Relaxed structures from a DFT study of interstitial O in amorphous In-Ga oxide (In:Ga = 1:5)

They can include metastable forms and reference structures, such as a clean host or a free molecule. Learned potentials proposed many of the starting structures, and made any amorphous part.

A periodic cell (Ga60In12O109), relaxed in r2SCAN:
181
Lattice="13.0556 0 0 0 13.0556 0 0 0 13.0556" pbc="T T T"
O 7.949 1.032 0.01
In 7.817 7.771 0.096
O 11.584 5.098 0.221
Ga 11.305 7.076 0.276
O 11.361 9.202 0.265
O 9.349 11.766 0.262
O 9.513 6.542 0.489
Ga 0.32 4.677 0.589
In 1.971 7.625 0.729
O 0.082 2.802 0.792
Ga 4.537 9.202 0.793
O 4.603 0.602 1.003
O 5.847 3.324 0.961
O 2.092 5.447 0.964
Ga 4.195 2.385 1.093
Ga 5.559 5.127 1.155
O 9.162 3.732 1.336
O 8.579 9.296 1.292
O 3.811 10.863 1.29
O 7.087 6.062 1.359
O 6.562 12.008 1.382
Ga 1.659 10.974 1.743
O 12.553 11.182 1.659
O 10.189 0.692 1.758
Ga 8.725 5.456 1.797
O 3.664 8.045 1.916
Ga 12.227 9.316 2.013
O 11.628 7.472 2.14
O 1.112 9.175 2.05
Ga 4.856 12.174 2.101
In 8.5 12.172 2.204
O 0.022 0.657 2.322
O 3.074 3.055 2.333
Ga 2.714 4.88 2.625
O 4.546 5.541 2.636
Ga 11.578 12.607 2.561
Ga 0.054 2.514 2.666
O 0.417 4.442 2.684
O 6.222 8.39 2.676
In 9.378 2.316 2.88
Ga 7.849 9.131 2.984
Ga 4.831 7.325 3.145
O 10.25 11.388 3.146
O 2.054 11.902 3.253
O 9.292 5.901 3.491
O 8.11 0.786 3.56
O 11.384 2.791 3.594
Ga 10.572 7.265 3.6
O 7.663 10.831 3.648
O 1.512 6.799 3.679
O 7.625 3.728 3.818
O 9.421 8.675 3.929
O 12.163 9.38 3.942
O 4.787 11.83 3.897
Ga 0.891 0.168 3.997
O 1.299 2.001 4.103
Ga 0.273 5.59 4.132
O 4.762 2.043 4.293
Ga 3.038 2.634 4.391
In 1.111 8.682 4.389
O 2.759 4.521 4.481
Ga 10.513 10.12 4.465
O 12.166 12.766 4.468
Ga 6.136 3.074 4.769
O 11.744 6.445 4.785
Ga 6.23 10.982 4.752
Ga 8.514 4.945 4.89
O 4.175 7.218 4.889
Ga 3.186 11.552 4.887
O 2.833 9.698 5.009
Ga 7.949 0.507 5.339
Ga 11.607 3.492 5.273
O 5.981 9.357 5.414
O 9.811 3.861 5.64
O 0.117 4.394 5.604
O 5.46 4.645 5.586
Ga 3.802 5.559 5.636
O 1.898 12.734 5.576
Ga 4.317 8.846 5.811
O 7.377 2.179 6.048
O 6.874 12.235 5.966
Ga 11.212 12.744 6.019
O 9.639 0.704 6.1
O 10.55 11.011 6.088
O 7.906 5.854 6.357
O 0.411 8.196 6.398
O 10.324 8.43 6.444
O 2.678 2.639 6.48
Ga 11.841 7.361 6.452
O 4.155 11.577 6.567
O 11.488 2.424 6.774
Ga 9.583 2.446 6.856
Ga 1.421 3.941 6.867
O 2.479 5.435 7.016
Ga 6.278 5.298 7.155
Ga 1.269 12.395 7.237
O 12.604 13.04 7.245
O 5.08 1.228 7.316
Ga 5.627 12.541 7.341
O 4.794 6.474 7.505
In 9.148 7.075 7.727
O 4.295 9.06 7.652
Ga 10.346 10.025 7.683
O 11.18 6.267 7.755
O 1.765 10.76 7.843
Ga 3.406 1.689 7.883
Ga 6.834 2.036 7.869
Ga 12.593 1.719 8.044
O 5.965 3.655 8.075
In 0.8 8.975 8.335
Ga 3.608 10.687 8.274
O 7.255 0.303 8.4
O 0.636 3.195 8.411
O 1.931 0.607 8.466
O 8.728 2.614 8.454
Ga 3.214 6.208 8.56
O 7.152 7.247 8.623
O 9.039 9.083 8.617
O 11.834 9.43 8.637
Ga 5.455 8.084 8.698
O 10.125 11.784 8.665
O 6.817 5.851 8.918
O 4.984 11.819 8.93
O 2.283 7.705 8.961
O 11.502 1.204 9.372
Ga 8.588 12.598 9.385
O 9.348 5.858 9.507
O 3.949 2.288 9.58
Ga 5.004 3.834 9.633
Ga 11.229 5.843 9.601
O 0.132 5.787 9.686
O 3.52 4.893 9.82
O 6.296 9.348 9.823
Ga 11.297 12.456 10.025
Ga 8.131 9.486 10.125
O 3.293 10.168 10.109
In 10.007 2.472 10.186
Ga 0.207 3.892 10.199
O 11.391 4.024 10.166
O 4.516 7.427 10.18
Ga 1.279 0.442 10.276
Ga 5.892 11.087 10.322
O 0.076 12.13 10.334
O 7.742 11.328 10.372
Ga 7.898 5.266 10.479
Ga 11.681 9.069 10.467
O 0.508 8.804 10.586
Ga 2.894 8.413 10.673
O 9.563 0.392 10.757
O 6.395 4.016 10.791
O 0.533 2.004 10.964
O 11.378 7.289 10.99
Ga 0.408 6.925 11.139
O 2.841 0.106 11.176
O 11.067 10.695 11.157
Ga 4.008 1.496 11.26
O 7.223 6.626 11.494
O 5.792 1.233 11.587
O 8.82 3.908 11.563
O 2.251 6.891 11.608
Ga 5.466 7.056 11.679
O 8.879 8.979 11.688
O 0.907 4.488 11.821
In 2.939 4.866 11.938
In 3.241 11.225 11.976
O 5.324 11.599 11.963
O 10.711 2.3 12.331
In 7.068 2.795 12.358
O 3.543 2.851 12.433
O 11.742 0.083 12.506
Ga 12.537 1.744 12.495
O 3.13 9.096 12.516
In 12.601 11.258 12.501
O 4.683 5.75 12.707
Ga 9.814 0.468 12.81
O 5.843 8.507 12.797
Ga 10.219 3.997 12.854
Ga 6.265 13.02 12.9
O 0.101 7.063 13.012
Ga 9.704 10.042 12.952
O 1.498 11.454 13.036

A periodic cell (Ga60In12O109), relaxed in HSE06:
181
Lattice="13.0556 0 0 0 13.0556 0 0 0 13.0556" pbc="T T T"
O 1.547 11.475 0.035
In 7.841 7.758 0.091
O 11.576 5.091 0.232
O 11.317 9.07 0.281
O 9.358 11.749 0.277
Ga 11.31 7.065 0.356
O 9.517 6.525 0.531
Ga 0.317 4.686 0.585
In 1.965 7.61 0.725
Ga 4.536 9.182 0.746
O 0.087 2.805 0.788
O 5.843 3.315 0.923
O 4.605 0.589 1.005
O 2.095 5.44 0.969
Ga 4.2 2.372 1.063
Ga 5.559 5.117 1.129
O 7.087 6.037 1.323
O 8.578 9.276 1.298
O 9.167 3.737 1.37
O 3.863 10.827 1.351
O 6.57 12.021 1.361
O 12.343 11.166 1.58
O 10.169 0.691 1.738
Ga 1.922 10.883 1.73
Ga 8.706 5.451 1.829
O 3.676 8.035 1.885
O 1.12 9.201 1.999
Ga 12.24 9.322 1.992
Ga 4.896 12.187 2.119
O 11.673 7.457 2.203
In 8.493 12.165 2.205
O 13.045 0.644 2.312
O 3.097 3.03 2.318
Ga 2.736 4.838 2.599
O 4.547 5.531 2.608
Ga 11.545 12.598 2.56
Ga 0.049 2.504 2.658
O 0.414 4.443 2.682
O 6.265 8.314 2.715
In 9.39 2.303 2.872
Ga 7.858 9.118 2.991
Ga 4.832 7.309 3.131
O 2.058 11.869 3.245
O 10.193 11.471 3.26
O 9.269 5.926 3.514
O 8.115 0.796 3.556
O 11.381 2.783 3.593
Ga 10.569 7.268 3.623
O 7.614 10.822 3.611
O 1.483 6.842 3.725
O 7.613 3.745 3.837
O 9.449 8.702 3.936
O 12.188 9.436 3.929
O 4.788 11.843 3.906
Ga 0.89 0.141 3.957
O 1.315 1.972 4.06
Ga 0.265 5.601 4.119
O 4.763 2.053 4.312
Ga 3.036 2.622 4.384
In 1.077 8.701 4.44
O 2.761 4.513 4.452
Ga 10.535 10.141 4.484
O 12.181 12.755 4.464
Ga 6.136 3.083 4.779
O 11.738 6.447 4.806
Ga 6.226 10.983 4.759
Ga 8.507 4.953 4.907
O 4.177 7.207 4.877
Ga 3.185 11.547 4.889
O 2.827 9.692 5.008
Ga 7.959 0.506 5.332
Ga 11.598 3.494 5.267
O 5.965 9.366 5.419
O 9.803 3.856 5.632
O 0.117 4.382 5.582
O 5.451 4.646 5.599
Ga 3.795 5.548 5.614
O 1.887 12.717 5.554
Ga 4.311 8.83 5.802
O 6.876 12.241 5.961
Ga 11.224 12.741 6.006
O 9.646 0.697 6.096
O 7.382 2.17 6.051
O 10.593 11.002 6.126
O 7.905 5.857 6.376
O 0.383 8.214 6.429
O 2.67 2.633 6.466
Ga 11.828 7.356 6.472
O 10.321 8.428 6.479
O 4.154 11.588 6.564
Ga 9.575 2.442 6.848
O 11.473 2.434 6.767
Ga 1.413 3.934 6.852
O 2.489 5.415 7.001
O 12.608 0.009 7.236
Ga 6.273 5.307 7.161
Ga 1.267 12.408 7.221
O 5.087 1.225 7.337
Ga 5.633 12.541 7.342
O 4.792 6.481 7.516
O 4.292 9.058 7.641
In 9.14 7.085 7.749
Ga 10.366 10.021 7.72
O 11.166 6.26 7.761
O 1.757 10.769 7.825
Ga 3.408 1.696 7.869
Ga 6.845 2.032 7.87
Ga 12.564 1.731 8.039
O 5.982 3.655 8.074
Ga 3.604 10.685 8.248
In 0.804 8.991 8.349
O 7.264 0.298 8.403
O 0.628 3.189 8.393
O 1.946 0.605 8.452
O 8.74 2.6 8.454
Ga 3.207 6.206 8.541
O 7.133 7.237 8.625
O 9.035 9.092 8.627
Ga 5.443 8.09 8.705
O 11.851 9.438 8.681
O 10.139 11.768 8.731
O 6.818 5.87 8.92
O 2.277 7.698 8.948
O 4.987 11.799 8.918
O 11.497 1.211 9.38
Ga 8.594 12.598 9.397
O 9.345 5.865 9.513
O 3.937 2.314 9.564
Ga 5.009 3.847 9.618
Ga 11.231 5.851 9.598
O 0.147 5.775 9.685
O 3.538 4.916 9.82
O 6.301 9.355 9.816
O 11.389 4.029 10.147
Ga 8.131 9.494 10.134
O 3.256 10.163 10.078
Ga 11.303 12.479 10.078
Ga 1.27 0.477 10.25
In 10.011 2.485 10.191
Ga 0.203 3.901 10.188
O 4.509 7.457 10.195
Ga 5.893 11.086 10.318
O 7.733 11.335 10.379
O 0.089 12.156 10.353
Ga 7.897 5.269 10.479
Ga 11.73 9.079 10.513
O 0.554 8.79 10.599
Ga 2.862 8.41 10.663
O 9.556 0.408 10.762
O 6.399 4.01 10.776
O 0.523 2.029 10.948
O 11.417 7.288 10.948
Ga 0.398 6.905 11.149
O 2.823 0.131 11.158
Ga 3.993 1.515 11.236
O 11.137 10.688 11.241
O 7.227 6.624 11.495
O 5.766 1.232 11.579
O 8.808 3.913 11.572
O 2.249 6.899 11.63
Ga 5.472 7.051 11.672
O 8.875 8.994 11.695
O 0.911 4.49 11.818
In 2.935 4.874 11.928
In 3.203 11.238 11.892
O 5.283 11.595 11.948
O 10.696 2.33 12.331
In 7.057 2.783 12.329
O 11.725 0.129 12.438
O 3.534 2.856 12.42
Ga 12.516 1.79 12.474
O 3.121 9.132 12.507
In 12.649 11.357 12.546
O 4.683 5.739 12.685
Ga 9.793 0.459 12.806
O 5.859 8.489 12.798
Ga 10.194 4.013 12.874
Ga 6.241 13.019 12.883
O 7.928 1.025 13.025
O 0.104 7.016 13.03
Ga 9.735 10.023 12.968

A periodic cell (Ga60In12O109, charge -1, net moment 1 μB), relaxed in r2SCAN:
181
Lattice="13.0556 0 0 0 13.0556 0 0 0 13.0556" pbc="T T T"
In 7.959 7.674 0.056
O 11.392 9.535 0.15
O 7.915 1.118 0.212
O 11.697 4.961 0.25
Ga 11.322 6.825 0.168
O 9.13 11.814 0.186
O 9.518 6.26 0.411
Ga 0.43 4.524 0.595
In 1.975 7.692 0.668
O 0.155 2.69 0.819
O 5.849 3.453 0.943
O 4.604 0.677 1.037
O 2.078 5.497 0.961
Ga 4.683 9.185 0.953
Ga 4.223 2.474 1.109
Ga 5.54 5.258 1.121
O 3.899 10.882 1.236
O 8.615 9.201 1.293
O 9.179 3.687 1.379
O 7.097 6.137 1.445
O 6.537 12.048 1.434
O 10.189 0.676 1.797
Ga 1.485 11.002 1.768
O 12.612 11.198 1.752
Ga 8.68 5.379 1.864
O 11.436 7.552 1.943
Ga 12.178 9.329 1.914
O 3.586 8.098 1.973
O 1.057 9.144 2.083
Ga 4.824 12.222 2.12
In 8.468 12.27 2.212
O 0.061 0.63 2.384
O 3.09 3.127 2.354
Ga 11.592 12.603 2.546
O 4.534 5.614 2.627
O 6.064 8.554 2.624
Ga 0.113 2.473 2.714
O 0.478 4.393 2.715
Ga 2.709 4.957 2.664
In 9.426 2.299 2.923
Ga 7.773 9.156 2.957
O 10.237 11.33 2.972
Ga 4.751 7.386 3.199
O 2.068 11.856 3.27
O 9.338 5.918 3.492
O 8.105 0.824 3.609
O 11.444 2.745 3.649
Ga 10.601 7.341 3.552
O 7.667 10.856 3.632
O 1.504 6.765 3.692
O 7.645 3.766 3.816
O 9.321 8.649 3.946
O 12.018 9.221 3.879
O 4.777 11.854 3.915
Ga 0.911 0.119 4.05
O 1.358 1.962 4.143
Ga 0.298 5.533 4.176
O 4.793 2.075 4.31
Ga 3.072 2.67 4.401
In 1.093 8.673 4.363
Ga 10.418 10.136 4.35
O 2.8 4.548 4.528
O 12.169 12.683 4.481
O 11.752 6.444 4.738
Ga 6.169 3.105 4.791
Ga 6.231 11.008 4.757
Ga 8.553 4.967 4.885
O 4.172 7.224 4.945
Ga 3.214 11.509 4.939
O 2.833 9.661 5.064
Ga 11.628 3.443 5.334
O 5.978 9.344 5.319
Ga 7.976 0.513 5.386
O 9.827 3.848 5.611
O 5.508 4.656 5.624
O 1.923 12.685 5.619
O 0.128 4.367 5.653
Ga 3.829 5.565 5.743
Ga 4.355 8.847 5.885
O 10.364 11.033 5.943
O 6.91 12.229 5.979
Ga 11.202 12.69 6.034
O 9.693 0.759 6.062
O 7.391 2.193 6.078
O 7.948 5.842 6.371
Ga 11.853 7.312 6.428
O 0.375 8.221 6.399
O 2.72 2.664 6.536
O 10.359 8.445 6.534
O 4.261 11.512 6.586
Ga 9.557 2.474 6.867
O 11.456 2.51 6.918
Ga 1.427 3.92 6.95
O 2.403 5.468 7.063
O 12.642 0.037 7.217
Ga 6.324 5.338 7.205
Ga 1.291 12.354 7.293
O 5.105 1.196 7.386
Ga 5.714 12.509 7.417
O 4.737 6.396 7.463
Ga 10.47 10.063 7.593
In 9.175 7.023 7.723
O 4.474 8.986 7.735
O 11.203 6.229 7.756
O 1.911 10.742 7.838
Ga 3.425 1.669 7.916
Ga 6.852 2.043 7.912
O 6.023 3.707 8.131
Ga 12.506 1.691 8.166
O 7.532 8.249 8.218
O 12.177 10.501 8.163
In 0.69 9.114 8.333
Ga 3.714 10.606 8.315
O 7.285 0.303 8.405
O 10.012 11.82 8.449
O 2.011 0.551 8.516
O 8.716 2.645 8.461
O 0.647 3.121 8.476
Ga 3.165 6.297 8.58
Ga 5.703 7.944 8.728
O 6.78 6.196 8.893
O 2.216 7.813 8.969
O 5.147 11.642 8.959
O 9.884 8.92 9.104
O 11.451 0.919 9.417
O 9.308 5.75 9.433
Ga 11.661 11.925 9.444
Ga 8.632 12.587 9.419
O 3.962 2.296 9.615
Ga 4.961 3.871 9.63
Ga 11.185 5.697 9.607
O 0.054 5.721 9.745
O 3.448 4.902 9.786
Ga 8.194 9.232 9.955
O 11.395 3.874 10.104
O 4.509 7.338 10.123
O 7.835 11.078 10.075
In 9.995 2.35 10.193
O 6.301 9.085 10.237
O 3.306 10.187 10.171
Ga 1.379 0.423 10.331
Ga 0.226 3.833 10.251
O 12.939 8.683 10.256
O 0.281 12.044 10.338
Ga 7.826 5.275 10.414
Ga 6.014 10.925 10.402
Ga 3.02 8.414 10.648
Ga 11.052 8.887 10.637
O 6.35 4.092 10.794
O 9.104 0.592 10.86
O 11.074 10.771 10.896
O 0.494 1.93 10.99
Ga 0.298 7.019 11.062
O 11.18 7.028 11.193
O 2.906 0.122 11.307
Ga 4.042 1.543 11.322
O 7.257 6.66 11.464
O 2.144 6.981 11.521
O 5.827 1.296 11.635
O 8.802 3.93 11.562
O 9.093 8.95 11.638
Ga 5.527 7.263 11.652
O 0.988 4.419 11.835
In 2.975 4.98 11.911
O 5.443 11.647 11.957
In 3.341 11.199 12.086
In 12.566 11.238 12.326
O 10.702 2.291 12.358
In 7.097 2.84 12.373
O 3.577 2.943 12.445
Ga 12.498 1.662 12.531
O 3.326 9.009 12.519
O 11.694 0.027 12.666
O 4.684 5.93 12.683
Ga 9.746 0.482 12.763
Ga 10.183 4.011 12.869
O 0.064 7.263 12.935
O 5.99 8.523 12.919
Ga 6.299 0.022 12.952
Ga 9.627 10.115 13.025
O 1.471 11.25 12.998

A periodic cell (Ga60In12O109, charge -1, net moment 1 μB), relaxed in HSE06:
181
Lattice="13.0556 0 0 0 13.0556 0 0 0 13.0556" pbc="T T T"
In 7.904 7.693 0.141
Ga 9.673 10.096 0.134
O 7.897 1.101 0.179
O 11.677 4.975 0.244
Ga 11.321 6.846 0.193
O 11.44 9.541 0.208
O 9.169 11.803 0.236
O 9.524 6.344 0.478
Ga 0.412 4.542 0.587
In 1.968 7.673 0.69
O 0.156 2.71 0.814
Ga 4.591 9.198 0.818
O 5.833 3.396 0.911
O 4.582 0.651 1.006
O 2.066 5.494 0.967
Ga 4.202 2.441 1.085
Ga 5.528 5.188 1.121
O 3.872 10.883 1.215
O 9.223 3.692 1.404
O 7.098 6.037 1.36
O 8.62 9.183 1.383
O 6.532 12.056 1.42
Ga 1.515 11.01 1.749
O 10.19 0.679 1.791
O 12.643 11.21 1.767
Ga 8.691 5.374 1.86
O 3.661 8.075 1.924
Ga 12.246 9.333 1.949
O 11.485 7.561 1.987
O 1.106 9.153 2.051
Ga 4.816 12.209 2.092
In 8.462 12.26 2.223
O 3.089 3.098 2.342
O 0.073 0.641 2.365
Ga 11.603 12.615 2.529
O 4.525 5.583 2.607
Ga 0.134 2.479 2.701
O 0.486 4.408 2.725
Ga 2.713 4.914 2.652
O 6.239 8.333 2.666
In 9.447 2.291 2.922
O 10.252 11.337 2.977
Ga 7.812 9.122 3.069
Ga 4.803 7.351 3.178
O 2.084 11.871 3.252
O 9.311 5.918 3.5
O 8.146 0.812 3.612
O 11.469 2.726 3.616
Ga 10.589 7.306 3.551
O 7.661 10.856 3.636
O 1.471 6.805 3.729
O 7.638 3.745 3.807
O 12.114 9.298 3.903
O 4.764 11.872 3.89
Ga 0.919 0.121 4.023
O 9.405 8.666 4
O 1.364 1.96 4.135
Ga 0.289 5.552 4.184
O 4.786 2.09 4.332
Ga 3.069 2.671 4.419
In 1.081 8.68 4.43
Ga 10.495 10.16 4.355
O 2.809 4.551 4.519
O 12.172 12.715 4.46
Ga 6.216 11.045 4.737
Ga 6.164 3.119 4.8
O 11.742 6.472 4.763
Ga 8.567 4.913 4.884
O 4.172 7.215 4.915
Ga 3.207 11.507 4.917
O 2.815 9.665 5.074
Ga 11.655 3.394 5.303
O 5.93 9.383 5.252
Ga 7.982 0.518 5.385
O 9.847 3.756 5.539
O 0.116 4.362 5.641
O 5.521 4.664 5.64
O 1.904 12.665 5.601
Ga 3.845 5.565 5.744
Ga 4.351 8.827 5.859
O 10.415 11.032 5.96
O 6.891 12.251 5.967
Ga 11.222 12.698 6.013
O 9.691 0.729 6.082
O 7.385 2.182 6.071
O 8.019 5.69 6.414
O 0.326 8.226 6.447
O 2.696 2.668 6.538
Ga 11.799 7.323 6.466
O 10.312 8.446 6.633
O 4.237 11.532 6.571
Ga 9.583 2.452 6.859
O 11.481 2.468 6.885
Ga 1.406 3.926 6.946
O 2.38 5.466 7.053
O 12.642 0.003 7.221
Ga 6.35 5.351 7.234
Ga 1.306 12.36 7.282
O 5.088 1.206 7.402
Ga 5.688 12.528 7.39
O 4.71 6.359 7.451
O 7.296 8.104 7.561
Ga 10.42 10.068 7.621
O 4.447 8.963 7.704
O 11.159 6.239 7.783
In 9.091 7.01 7.781
Ga 3.414 1.692 7.919
Ga 6.858 2.05 7.899
O 1.896 10.75 7.867
O 6.044 3.7 8.137
Ga 12.512 1.668 8.156
O 12.12 10.459 8.228
In 0.685 9.118 8.343
Ga 3.719 10.586 8.279
O 7.27 0.313 8.405
O 8.747 2.619 8.447
O 1.987 0.573 8.505
O 0.626 3.121 8.471
Ga 3.156 6.303 8.547
O 9.942 11.771 8.526
Ga 5.756 7.937 8.668
O 6.84 6.262 8.855
O 5.156 11.629 8.914
O 2.225 7.815 8.982
O 9.735 8.928 9.17
O 11.438 0.906 9.393
O 9.314 5.753 9.469
Ga 11.638 11.907 9.46
Ga 8.601 12.651 9.457
O 3.94 2.348 9.606
Ga 4.979 3.902 9.616
Ga 11.181 5.708 9.616
O 3.499 4.967 9.802
O 0.044 5.719 9.759
O 6.509 9.158 9.981
O 11.391 3.883 10.106
O 4.591 7.441 10.143
In 10.011 2.371 10.19
Ga 0.21 3.83 10.249
O 12.947 8.654 10.244
Ga 8.311 9.488 10.223
O 3.369 10.183 10.159
Ga 1.348 0.432 10.319
O 0.256 12.054 10.35
Ga 7.803 5.317 10.403
Ga 5.98 10.934 10.372
O 7.814 11.264 10.356
Ga 3.045 8.409 10.639
Ga 11.079 8.869 10.631
O 6.355 4.111 10.797
O 9.131 0.646 10.871
O 11.088 10.73 10.914
O 0.47 1.932 10.988
Ga 0.32 7.005 11.069
O 11.175 7.048 11.204
O 2.894 0.145 11.259
Ga 4.033 1.561 11.292
O 7.282 6.678 11.503
O 2.165 6.974 11.526
O 5.809 1.286 11.614
O 8.797 3.932 11.585
Ga 5.537 7.161 11.669
O 0.981 4.418 11.829
O 9.114 8.979 11.797
In 2.958 4.967 11.901
O 5.387 11.623 11.939
In 3.293 11.236 12.037
In 7.096 2.823 12.342
In 12.556 11.249 12.349
O 10.714 2.29 12.361
O 3.554 2.935 12.432
Ga 12.498 1.664 12.542
O 3.23 9.043 12.502
O 11.691 0.03 12.671
O 4.672 5.876 12.686
Ga 9.74 0.48 12.775
O 5.947 8.542 12.848
Ga 6.278 0.008 12.928
Ga 10.186 3.99 12.871
O 0.072 7.233 12.936
O 1.462 11.308 12.987

A periodic cell (Ga60In12O109, charge -1, net moment 1 μB), relaxed in r2SCAN:
181
Lattice="13.0556 0 0 0 13.0556 0 0 0 13.0556" pbc="T T T"
In 7.927 7.686 0.107
Ga 9.67 10.112 0.11
O 7.903 1.102 0.218
Ga 11.32 6.836 0.185
O 11.432 9.533 0.189
O 9.16 11.816 0.217
O 11.686 4.97 0.263
O 9.515 6.295 0.442
Ga 0.422 4.541 0.592
In 1.974 7.684 0.673
O 0.179 2.703 0.809
O 5.845 3.417 0.937
Ga 4.668 9.183 0.901
O 4.592 0.657 1.016
O 2.08 5.49 0.958
Ga 4.212 2.452 1.106
Ga 5.534 5.213 1.139
O 3.88 10.869 1.242
O 9.184 3.685 1.383
O 7.083 6.109 1.433
O 8.611 9.191 1.359
O 6.532 12.029 1.421
O 10.194 0.69 1.8
Ga 1.512 11.003 1.763
O 12.635 11.204 1.77
Ga 8.673 5.372 1.863
O 3.617 8.075 1.938
Ga 12.216 9.333 1.947
O 11.458 7.557 1.969
O 1.085 9.146 2.085
Ga 4.819 12.212 2.107
In 8.461 12.281 2.218
O 0.086 0.629 2.364
O 3.082 3.108 2.353
Ga 11.602 12.615 2.532
O 4.525 5.591 2.629
O 6.101 8.502 2.596
Ga 0.146 2.472 2.696
O 0.498 4.405 2.721
Ga 2.695 4.935 2.669
In 9.436 2.311 2.942
Ga 7.766 9.151 3.023
O 10.245 11.329 2.959
Ga 4.766 7.368 3.183
O 2.084 11.867 3.265
O 9.326 5.913 3.493
O 8.119 0.822 3.615
O 11.485 2.72 3.61
Ga 10.583 7.328 3.555
O 7.67 10.87 3.646
O 1.49 6.778 3.706
O 7.633 3.754 3.785
O 12.048 9.255 3.901
O 4.775 11.876 3.907
Ga 0.918 0.122 4.036
O 9.339 8.656 3.982
O 1.36 1.963 4.149
Ga 0.282 5.548 4.184
O 4.793 2.075 4.318
Ga 3.075 2.669 4.42
In 1.087 8.677 4.393
Ga 10.436 10.151 4.351
O 2.807 4.547 4.535
O 12.17 12.704 4.466
Ga 6.166 3.114 4.791
O 11.738 6.463 4.754
Ga 6.222 11.037 4.753
Ga 8.567 4.918 4.874
O 4.176 7.218 4.927
Ga 3.21 11.51 4.924
O 2.829 9.664 5.063
Ga 11.662 3.385 5.302
O 5.962 9.357 5.262
Ga 7.98 0.515 5.39
O 9.84 3.733 5.498
O 0.118 4.363 5.645
O 5.525 4.665 5.628
O 1.913 12.678 5.614
Ga 3.844 5.564 5.753
Ga 4.359 8.834 5.867
O 10.372 11.041 5.95
O 6.908 12.236 5.985
Ga 11.212 12.694 6.018
O 9.692 0.74 6.081
O 7.389 2.191 6.072
O 8.026 5.676 6.415
O 0.344 8.225 6.421
O 2.71 2.669 6.537
Ga 11.81 7.328 6.45
O 10.318 8.453 6.593
O 4.252 11.518 6.571
Ga 9.568 2.466 6.857
O 11.47 2.496 6.909
Ga 1.415 3.926 6.945
O 2.374 5.478 7.058
O 12.633 0.009 7.227
Ga 6.35 5.343 7.228
Ga 1.296 12.356 7.29
O 5.091 1.205 7.382
Ga 5.698 12.526 7.399
O 4.713 6.359 7.455
O 7.289 8.112 7.548
Ga 10.413 10.069 7.604
O 4.445 8.967 7.71
O 11.165 6.243 7.768
In 9.09 7.023 7.77
Ga 3.417 1.682 7.92
Ga 6.85 2.056 7.904
O 1.898 10.745 7.863
O 6.019 3.698 8.131
Ga 12.506 1.676 8.17
O 12.119 10.467 8.202
In 0.679 9.111 8.338
Ga 3.719 10.591 8.287
O 7.271 0.32 8.411
O 8.73 2.647 8.448
O 1.997 0.561 8.512
O 0.642 3.117 8.472
O 9.94 11.783 8.511
Ga 3.154 6.305 8.56
Ga 5.757 7.926 8.65
O 6.844 6.245 8.854
O 5.153 11.643 8.928
O 2.222 7.821 8.988
O 9.738 8.918 9.146
O 11.431 0.907 9.407
Ga 11.636 11.915 9.45
O 9.322 5.749 9.459
Ga 8.603 12.654 9.463
O 3.942 2.323 9.615
Ga 4.964 3.89 9.622
Ga 11.19 5.707 9.601
O 0.06 5.728 9.734
O 3.473 4.946 9.801
O 6.5 9.138 9.988
O 11.406 3.885 10.1
O 4.585 7.418 10.126
In 9.999 2.386 10.194
Ga 0.229 3.835 10.241
Ga 8.306 9.478 10.194
O 3.389 10.184 10.165
Ga 1.364 0.421 10.326
O 12.942 8.669 10.259
O 7.816 11.254 10.347
O 0.264 12.041 10.339
Ga 7.806 5.3 10.386
Ga 5.974 10.921 10.379
Ga 3.055 8.413 10.649
Ga 11.067 8.867 10.643
O 6.347 4.103 10.799
O 9.11 0.656 10.884
O 11.069 10.742 10.9
O 0.486 1.931 10.983
Ga 0.322 7.005 11.063
O 11.176 7.033 11.2
O 2.901 0.126 11.283
Ga 4.041 1.544 11.308
O 7.279 6.656 11.492
O 2.168 6.975 11.524
O 5.825 1.278 11.617
O 8.803 3.93 11.565
Ga 5.537 7.177 11.66
O 0.975 4.431 11.827
O 9.136 8.972 11.768
In 2.967 4.964 11.916
O 5.409 11.616 11.953
In 3.319 11.211 12.075
In 12.561 11.241 12.334
O 10.718 2.3 12.369
In 7.102 2.826 12.358
O 3.567 2.931 12.443
Ga 12.506 1.667 12.535
O 3.286 9.028 12.515
O 11.697 0.031 12.67
O 4.681 5.897 12.699
Ga 9.75 0.497 12.782
O 5.975 8.554 12.83
Ga 6.293 -0.001 12.934
Ga 10.181 4.011 12.872
O 0.07 7.241 12.934
O 1.466 11.277 12.996
